Relaxed crystal structures

BaZnO (I4/mmm), relaxed in r2SCAN:
{"group": "I4/mmm", "cell": {"a": 3.752, "c": 19.494}, "sites": [["Ba", "4e", 0, 0, 0.1765], ["Zn", "4c", 0, 0.5, 0], ["O", "4e", 0, 0, 0.3071]]}

BaZnO (P4/nmm), relaxed in r2SCAN:
{"group": "P4/nmm", "origin": 2, "cell": {"a": 3.872, "c": 8.025}, "sites": [["Zn", "2c", 0.25, 0.25, 0.0677], ["O", "2c", 0.25, 0.25, 0.3259], ["Ba", "2c", 0.25, 0.25, 0.6733]]}

BaZnO (Cmcm), relaxed in r2SCAN:
{"group": "Cmcm", "cell": {"a": 3.873, "b": 15.332, "c": 4.175}, "sites": [["Zn", "4c", 0, 0.04, 0.25], ["O", "4c", 0, 0.1685, 0.25], ["Ba", "4c", 0, 0.3411, 0.25]]}

BaZnO (I4/mmm), relaxed in r2SCAN:
{"group": "I4/mmm", "cell": {"a": 3.905, "c": 195.737}, "sites": [["Zn", "2a", 0, 0, 0], ["Zn", "2b", 0, 0, 0.5], ["Zn", "8g", 0, 0.5, 0.0097], ["Zn", "4e", 0, 0, 0.0193], ["Zn", "4e", 0, 0, 0.4807], ["Zn", "8g", 0, 0.5, 0.029], ["Zn", "4e", 0, 0, 0.0385], ["Zn", "4e", 0, 0, 0.4615], ["Zn", "8g", 0, 0.5, 0.048], ["Zn", "4e", 0, 0, 0.0605], ["Zn", "4e", 0, 0, 0.4434], ["O", "4e", 0, 0, 0.0725], ["Ba", "4e", 0, 0, 0.0867], ["O", "4e", 0, 0, 0.1008], ["Ba", "4e", 0, 0, 0.1151], ["O", "4e", 0, 0, 0.1293], ["Ba", "4e", 0, 0, 0.1435], ["O", "4e", 0, 0, 0.1577], ["Ba", "4e", 0, 0, 0.1719], ["O", "4e", 0, 0, 0.1861], ["Ba", "4e", 0, 0, 0.2003], ["O", "4e", 0, 0, 0.2145], ["Ba", "4e", 0, 0, 0.2287], ["O", "4e", 0, 0, 0.2429], ["Ba", "4e", 0, 0, 0.2571], ["O", "4e", 0, 0, 0.2713], ["Ba", "4e", 0, 0, 0.2855], ["O", "4e", 0, 0, 0.2997], ["Ba", "4e", 0, 0, 0.3139], ["O", "4e", 0, 0, 0.3281], ["Ba", "4e", 0, 0, 0.3423], ["O", "4e", 0, 0, 0.3565], ["Ba", "4e", 0, 0, 0.3707], ["O", "4e", 0, 0, 0.3849], ["Ba", "4e", 0, 0, 0.3991], ["O", "4e", 0, 0, 0.4133], ["Ba", "4e", 0, 0, 0.4274]]}

BaZnO (Cmcm), relaxed in r2SCAN:
{"group": "Cmcm", "cell": {"a": 3.912, "b": 194.072, "c": 3.918}, "sites": [["Zn", "4c", 0, 0.0049, 0.25], ["Zn", "4c", 0, 0.4951, 0.25], ["Zn", "4c", 0, 0.9853, 0.25], ["Zn", "4c", 0, 0.5147, 0.25], ["Zn", "4c", 0, 0.0245, 0.25], ["Zn", "4c", 0, 0.4755, 0.25], ["Zn", "4c", 0, 0.9658, 0.25], ["Zn", "4c", 0, 0.5342, 0.25], ["Zn", "4c", 0, 0.0438, 0.25], ["Zn", "4c", 0, 0.456, 0.25], ["Zn", "4c", 0, 0.9464, 0.25], ["Zn", "4c", 0, 0.5536, 0.25], ["Zn", "4c", 0, 0.0617, 0.25], ["O", "4c", 0, 0.0719, 0.25], ["Ba", "4c", 0, 0.0856, 0.25], ["O", "4c", 0, 0.0999, 0.25], ["Ba", "4c", 0, 0.1141, 0.25], ["O", "4c", 0, 0.1285, 0.25], ["Ba", "4c", 0, 0.1427, 0.25], ["O", "4c", 0, 0.157, 0.25], ["Ba", "4c", 0, 0.1713, 0.25], ["O", "4c", 0, 0.1856, 0.25], ["Ba", "4c", 0, 0.1999, 0.25], ["O", "4c", 0, 0.2142, 0.25], ["Ba", "4c", 0, 0.2285, 0.25], ["O", "4c", 0, 0.2428, 0.25], ["Ba", "4c", 0, 0.2572, 0.25], ["O", "4c", 0, 0.2715, 0.25], ["Ba", "4c", 0, 0.2858, 0.25], ["O", "4c", 0, 0.3001, 0.25], ["Ba", "4c", 0, 0.3144, 0.25], ["O", "4c", 0, 0.3287, 0.25], ["Ba", "4c", 0, 0.343, 0.25], ["O", "4c", 0, 0.3573, 0.25], ["Ba", "4c", 0, 0.3716, 0.25], ["O", "4c", 0, 0.3859, 0.25], ["Ba", "4c", 0, 0.4001, 0.25], ["O", "4c", 0, 0.4146, 0.25], ["Ba", "4c", 0, 0.4289, 0.25]]}

BaZnO (P4/nmm), no spin, relaxed in r2SCAN:
{"group": "P4/nmm", "origin": 2, "cell": {"a": 3.931, "c": 29.981}, "sites": [["Zn", "2c", 0.25, 0.25, -0.0015], ["Zn", "4f", 0.75, 0.25, 0.0631], ["Zn", "2c", 0.25, 0.25, 0.1152], ["O", "2c", 0.25, 0.25, 0.181], ["Ba", "2c", 0.25, 0.25, 0.2696], ["O", "2c", 0.25, 0.25, 0.3621], ["Ba", "2c", 0.25, 0.25, 0.4539], ["O", "2c", 0.25, 0.25, 0.5464], ["Ba", "2c", 0.25, 0.25, 0.6384], ["O", "2c", 0.25, 0.25, 0.7315], ["Ba", "2c", 0.25, 0.25, 0.8242]]}

BaZnO (P4/nmm), relaxed in r2SCAN:
{"group": "P4/nmm", "origin": 2, "cell": {"a": 3.953, "c": 15.16}, "sites": [["Zn", "2a", 0.75, 0.25, 0], ["Zn", "2c", 0.25, 0.25, 0.1051], ["O", "2c", 0.25, 0.25, 0.2348], ["Ba", "2c", 0.25, 0.25, 0.4098], ["O", "2c", 0.25, 0.25, 0.593], ["Ba", "2c", 0.25, 0.25, 0.7744]]}

BaZnO (Cmcm), relaxed in r2SCAN:
{"group": "Cmcm", "cell": {"a": 3.924, "b": 45.132, "c": 3.952}, "sites": [["Zn", "4c", 0, 0.9783, 0.25], ["Zn", "4c", 0, 0.5204, 0.25], ["Zn", "4c", 0, 0.056, 0.25], ["O", "4c", 0, 0.0996, 0.25], ["Ba", "4c", 0, 0.1585, 0.25], ["O", "4c", 0, 0.2198, 0.25], ["Ba", "4c", 0, 0.2806, 0.25], ["O", "4c", 0, 0.3423, 0.25], ["Ba", "4c", 0, 0.4037, 0.25]]}

BaZnO (P4/nmm), relaxed in r2SCAN:
{"group": "P4/nmm", "origin": 2, "cell": {"a": 3.934, "c": 44.644}, "sites": [["Zn", "2a", 0.75, 0.25, 0], ["Zn", "2c", 0.25, 0.25, 0.0409], ["Zn", "2c", 0.25, 0.25, 0.9579], ["Zn", "4f", 0.75, 0.25, 0.0831], ["Zn", "2c", 0.25, 0.25, 0.1178], ["O", "2c", 0.25, 0.25, 0.1621], ["Ba", "2c", 0.25, 0.25, 0.2215], ["O", "2c", 0.25, 0.25, 0.2835], ["Ba", "2c", 0.25, 0.25, 0.3452], ["O", "2c", 0.25, 0.25, 0.4072], ["Ba", "2c", 0.25, 0.25, 0.469], ["O", "2c", 0.25, 0.25, 0.531], ["Ba", "2c", 0.25, 0.25, 0.5929], ["O", "2c", 0.25, 0.25, 0.655], ["Ba", "2c", 0.25, 0.25, 0.7168], ["O", "2c", 0.25, 0.25, 0.7793], ["Ba", "2c", 0.25, 0.25, 0.8415]]}

BaZnO (P4/mmm), relaxed in r2SCAN:
{"group": "P4/mmm", "cell": {"a": 4.032, "c": 33.601}, "sites": [["Zn", "1a", 0, 0, 0], ["O", "2f", 0, 0.5, 0], ["Ba", "2h", 0.5, 0.5, 0.0534], ["Zn", "2g", 0, 0, 0.113], ["Zn", "4i", 0, 0.5, 0.1573], ["Zn", "2h", 0.5, 0.5, 0.2028], ["O", "2h", 0.5, 0.5, 0.2608], ["Ba", "2g", 0, 0, 0.2563], ["Ba", "2h", 0.5, 0.5, 0.3386], ["O", "2g", 0, 0, 0.3374], ["O", "2h", 0.5, 0.5, 0.4195], ["Ba", "2g", 0, 0, 0.4191], ["Ba", "1d", 0.5, 0.5, 0.5], ["O", "1b", 0, 0, 0.5]]}

BaZnO (P3m1), relaxed in r2SCAN:
{"group": "P3m1", "cell": {"a": 4.111, "c": 17.179}, "sites": [["Ba", "1a", 0, 0, 0], ["O", "1b", "1/3", "2/3", 0.068], ["Ba", "1c", "2/3", "1/3", 0.1801], ["O", "1a", 0, 0, 0.247], ["Ba", "1b", "1/3", "2/3", 0.3594], ["O", "1c", "2/3", "1/3", 0.4261], ["Ba", "1a", 0, 0, 0.539], ["O", "1b", "1/3", "2/3", 0.5943], ["Zn", "1b", "1/3", "2/3", 0.7017], ["Zn", "1c", "2/3", "1/3", 0.8145], ["Zn", "1a", 0, 0, 0.7762], ["Zn", "1b", "1/3", "2/3", 0.8461]]}

BaZnO (Cmcm), relaxed in r2SCAN:
{"group": "Cmcm", "cell": {"a": 3.926, "b": 74.68, "c": 3.935}, "sites": [["Zn", "4c", 0, 0.0122, 0.25], ["Zn", "4c", 0, 0.4871, 0.25], ["Zn", "4c", 0, 0.9625, 0.25], ["Zn", "4c", 0, 0.5376, 0.25], ["Zn", "4c", 0, 0.0585, 0.25], ["O", "4c", 0, 0.0849, 0.25], ["Ba", "4c", 0, 0.1205, 0.25], ["O", "4c", 0, 0.1576, 0.25], ["Ba", "4c", 0, 0.1944, 0.25], ["O", "4c", 0, 0.2315, 0.25], ["Ba", "4c", 0, 0.2685, 0.25], ["O", "4c", 0, 0.3057, 0.25], ["Ba", "4c", 0, 0.3426, 0.25], ["O", "4c", 0, 0.38, 0.25], ["Ba", "4c", 0, 0.4172, 0.25]]}

BaZnO (Cmcm), relaxed in r2SCAN:
{"group": "Cmcm", "cell": {"a": 3.858, "b": 17.26, "c": 7.391}, "sites": [["Ba", "4c", 0, 0.1003, 0.25], ["Ba", "4c", 0, 0.7893, 0.25], ["Zn", "8f", 0, 0.4418, 0.089], ["O", "8f", 0, 0.337, 0.5138]]}

BaZnO (I4/mmm), relaxed in r2SCAN:
{"group": "I4/mmm", "cell": {"a": 3.936, "c": 59.802}, "sites": [["Zn", "2a", 0, 0, 0], ["Zn", "2b", 0, 0, 0.5], ["Zn", "8g", 0, 0.5, 0.0311], ["Zn", "4e", 0, 0, 0.0573], ["O", "4e", 0, 0, 0.0902], ["Ba", "4e", 0, 0, 0.1346], ["O", "4e", 0, 0, 0.1809], ["Ba", "4e", 0, 0, 0.2269], ["O", "4e", 0, 0, 0.2733], ["Ba", "4e", 0, 0, 0.3193], ["O", "4e", 0, 0, 0.366], ["Ba", "4e", 0, 0, 0.4124]]}

BaZn5O (Cmcm), no spin, relaxed in r2SCAN:
{"group": "Cmcm", "cell": {"a": 3.923, "b": 30.466, "c": 3.949}, "sites": [["Zn", "4c", 0, 0.0302, 0.25], ["Zn", "4c", 0, 0.4682, 0.25], ["Zn", "4c", 0, 0.9071, 0.25], ["Zn", "4c", 0, 0.5928, 0.25], ["Zn", "4c", 0, 0.1442, 0.25], ["O", "4c", 0, 0.2092, 0.25], ["Ba", "4c", 0, 0.2969, 0.25]]}
